Relaxed point defects in Cu2SnSeS2 (Cmc21)

Each is one defect in a periodic cell, named by the atoms that it adds and removes. Nearby atoms may have rearranged, and its site needn't be the most stable one. Unless it was free, the lattice is the bulk crystal's, which may come from another functional.

One S vacancy (Cu16S15Se8Sn8), relaxed in r2SCAN:
47
Lattice="0 6.7292 -6.4501 0 13.4585 0 11.6356 0 0" pbc="T T T"
Cu 7.912 11.129 -6.436
Cu 3.703 11.204 -6.415
Cu 9.54 14.506 -6.448
Cu 7.926 17.875 -6.424
Cu 9.476 7.73 -6.346
S 3.769 4.452 -4.199
S 7.874 11.154 -4.15
S 2.038 14.518 -4.162
S 9.544 14.496 -4.156
S 7.888 4.431 -4.133
Se 11.578 4.663 -4.053
S 9.648 7.858 -4.096
S 3.702 11.195 -4.141
Se 5.847 8.022 -4.034
Se 11.599 11.254 -3.987
Se 5.801 14.764 -4.003
Sn 0.397 8.524 -3.635
Sn 11.597 15.554 -3.465
Sn 5.831 5.468 -3.405
Sn 5.813 12.199 -3.435
Cu 9.517 5.773 -3.208
Cu 7.985 9.095 -3.187
Cu 1.988 12.417 -3.234
Cu 9.543 12.396 -3.219
Cu 3.683 15.82 -3.25
Cu 7.92 15.798 -3.203
Cu 2.041 5.133 -3.023
Cu 4.146 9.333 -3.015
S 7.883 2.31 -0.911
S 3.765 2.403 -0.938
S 2.015 5.696 -0.888
S 9.556 5.684 -0.917
Se 11.587 8.82 -0.9
S 3.721 9.024 -0.872
S 7.878 9.061 -0.91
S 2.054 12.361 -0.935
S 9.565 12.426 -0.926
Se 11.541 2.104 -0.824
Se 5.814 5.459 -0.776
Se 5.826 12.191 -0.803
Cu 2.039 1.079 -0.656
Sn 11.603 11.311 -0.256
Sn 5.807 1.291 -0.217
Sn 5.824 8.017 -0.181
Sn 11.589 4.655 -0.11
Cu 1.971 7.825 0
Cu 3.751 11.144 -0.029
